Relaxed structures: R3m Sb2TeSe2(0001) on P42/nmc ZrO2(101)

3 cells of Sb2TeSe2(0001) on 2 of ZrO2(101), with [1-100] along [010]; the film is strained by +2.5% and +0.9% in the plane and −1.7% along its normal. The learned potential PET-MAD placed the film on the substrate, for up to three pairs of terminations. DFT then relaxed up to 6 Å on each side of the interface, with the rest of the substrate held and the rest of the film rigid, and the same atoms of each slab alone.

The interface (56 O, 18 Sb, 18 Se, 9 Te and 28 Zr atoms), relaxed in r2SCAN+rVV10:
129
Lattice="-7.1917 0 0 -3.5958 -6.3232 0 0 0 64" pbc="T T F"
O -5.413 -0.567 7.723
O -1.818 -0.567 7.723
O -7.19 -4.065 7.938
O -3.594 -4.065 7.938
Zr -8.994 -5.008 8.552
Zr -5.399 -5.008 8.552
Zr -7.173 -1.747 8.669
Zr -3.577 -1.747 8.669
O -5.387 -2.622 9.241
O -1.791 -2.622 9.241
O -7.2 -6.211 9.5
O -3.604 -6.211 9.5
O -8.995 -4.787 10.637
O -5.399 -4.787 10.637
O -7.187 -2.025 10.905
O -3.591 -2.025 10.905
Zr -5.392 -2.908 11.497
Zr -1.796 -2.908 11.497
Zr -7.19 -6.034 11.551
Zr -3.594 -6.034 11.551
O -5.393 -0.58 12.123
O -1.797 -0.58 12.123
O -7.193 -4.152 12.403
O -3.597 -4.152 12.403
O -5.394 -2.713 13.586
O -1.798 -2.713 13.586
O -7.192 -6.301 13.881
O -3.596 -6.301 13.881
Zr -7.192 -3.995 14.473
Zr -3.596 -3.995 14.473
Zr -5.394 -0.834 14.473
Zr -1.798 -0.834 14.473
O -8.99 -4.852 15.065
O -5.394 -4.852 15.065
O -7.192 -2.117 15.36
O -3.596 -2.117 15.36
O -5.394 -0.668 16.544
O -1.798 -0.668 16.544
O -7.192 -4.256 16.839
O -3.596 -4.256 16.839
Zr -8.99 -5.112 17.431
Zr -5.394 -5.112 17.431
Zr -7.192 -1.951 17.431
Zr -3.596 -1.951 17.431
O -5.394 -2.807 18.023
O -1.798 -2.807 18.023
O -7.192 -0.072 18.318
O -3.596 -0.072 18.318
O -8.99 -4.946 19.502
O -5.394 -4.946 19.502
O -7.192 -2.211 19.797
O -3.596 -2.211 19.797
Zr -7.192 -6.229 20.389
Zr -3.596 -6.229 20.389
Zr -5.394 -3.067 20.389
Zr -1.798 -3.067 20.389
O -5.394 -0.762 20.981
O -1.798 -0.762 20.981
O -7.192 -4.35 21.276
O -3.596 -4.35 21.276
O -5.362 -2.909 22.466
O -1.796 -2.915 22.462
O -3.596 -0.168 22.745
O -7.209 -0.137 22.744
Zr -5.412 -1.017 23.296
Zr -1.802 -1.029 23.343
Zr -7.243 -4.156 23.354
Zr -3.611 -4.174 23.371
O -9.008 -5.066 23.943
O -5.439 -5.017 23.981
O -7.189 -2.268 24.192
O -3.518 -2.292 24.253
O -5.363 -0.895 25.34
O -1.699 -0.813 25.407
O -7.265 -4.378 25.635
O -3.614 -4.497 25.654
Zr -5.524 -5.22 26.184
Zr -9.059 -5.402 26.253
Zr -7.196 -2.062 26.282
Zr -3.571 -2.072 26.307
O -5.391 -3.061 26.874
O -1.818 -2.938 26.946
O -3.567 -0.161 27.096
O -6.931 -0.274 27.231
Te -5.084 -6.32 29.935
Te -8.643 -4.295 29.929
Te -5.023 -2.113 29.968
Sb -3.858 -0.018 31.649
Sb -3.875 -4.243 31.671
Sb -7.455 -2.123 31.752
Se -6.273 -4.193 33.482
Se -2.649 -2.154 33.503
Se -6.315 -0.069 33.491
Sb -8.7 -4.244 35.297
Sb -5.104 -2.137 35.297
Sb -1.508 -0.029 35.297
Se -3.907 -4.247 36.771
Se -7.503 -2.139 36.771
Se -3.907 -0.032 36.771
Te -6.277 -4.242 39.721
Te -2.681 -2.134 39.721
Te -6.277 -0.027 39.721
Sb -8.684 -4.243 41.461
Sb -5.088 -2.135 41.461
Sb -1.492 -0.027 41.461
Se -3.893 -4.245 43.277
Se -7.489 -2.137 43.277
Se -3.893 -0.029 43.277
Sb -6.303 -4.244 45.053
Sb -2.707 -2.137 45.053
Sb -6.303 -0.029 45.053
Se -8.702 -4.247 46.526
Se -5.106 -2.139 46.526
Se -1.51 -0.032 46.526
Te -3.88 -4.242 49.477
Te -7.475 -2.134 49.477
Te -3.879 -0.027 49.477
Sb -6.287 -4.243 51.216
Sb -2.691 -2.135 51.216
Sb -6.287 -0.027 51.216
Se -8.695 -4.243 53.029
Se -5.099 -2.136 53.029
Se -1.503 -0.028 53.029
Sb -3.924 -4.247 54.831
Sb -7.52 -2.14 54.831
Sb -3.924 -0.032 54.831
Se -6.321 -4.249 56.29
Se -2.725 -2.141 56.29
Se -6.321 -0.033 56.29

The strained slab of R3m Sb2TeSe2(0001) alone (18 Sb, 18 Se and 9 Te atoms), relaxed in r2SCAN+rVV10:
45
Lattice="-7.1917 0 0 -3.5958 -6.3232 0 0 0 40.32" pbc="T T F"
Te -8.687 -4.269 6.985
Te -5.089 -2.162 6.985
Te -1.494 -0.056 6.985
Sb -3.906 -4.269 8.724
Sb -7.5 -2.161 8.724
Sb -3.905 -0.052 8.724
Se -6.315 -4.271 10.524
Se -2.719 -2.163 10.523
Se -6.314 -0.055 10.523
Sb -8.737 -4.27 12.327
Sb -5.141 -2.162 12.327
Sb -1.545 -0.054 12.327
Se -3.944 -4.272 13.801
Se -7.54 -2.164 13.801
Se -3.944 -0.057 13.801
Te -6.314 -4.267 16.752
Te -2.718 -2.16 16.752
Te -6.314 -0.052 16.752
Sb -8.721 -4.268 18.491
Sb -5.125 -2.16 18.491
Sb -1.529 -0.052 18.491
Se -3.93 -4.27 20.307
Se -7.526 -2.162 20.307
Se -3.93 -0.054 20.307
Sb -6.34 -4.27 22.083
Sb -2.744 -2.162 22.083
Sb -6.34 -0.054 22.083
Se -8.739 -4.272 23.556
Se -5.143 -2.164 23.556
Se -1.547 -0.057 23.556
Te -3.917 -4.267 26.507
Te -7.512 -2.16 26.507
Te -3.917 -0.052 26.507
Sb -6.324 -4.268 28.246
Sb -2.728 -2.16 28.246
Sb -6.324 -0.052 28.246
Se -8.732 -4.268 30.059
Se -5.136 -2.161 30.059
Se -1.54 -0.053 30.059
Sb -3.961 -4.273 31.861
Sb -7.557 -2.165 31.861
Sb -3.961 -0.057 31.861
Se -6.358 -4.274 33.32
Se -2.763 -2.166 33.32
Se -6.358 -0.059 33.32
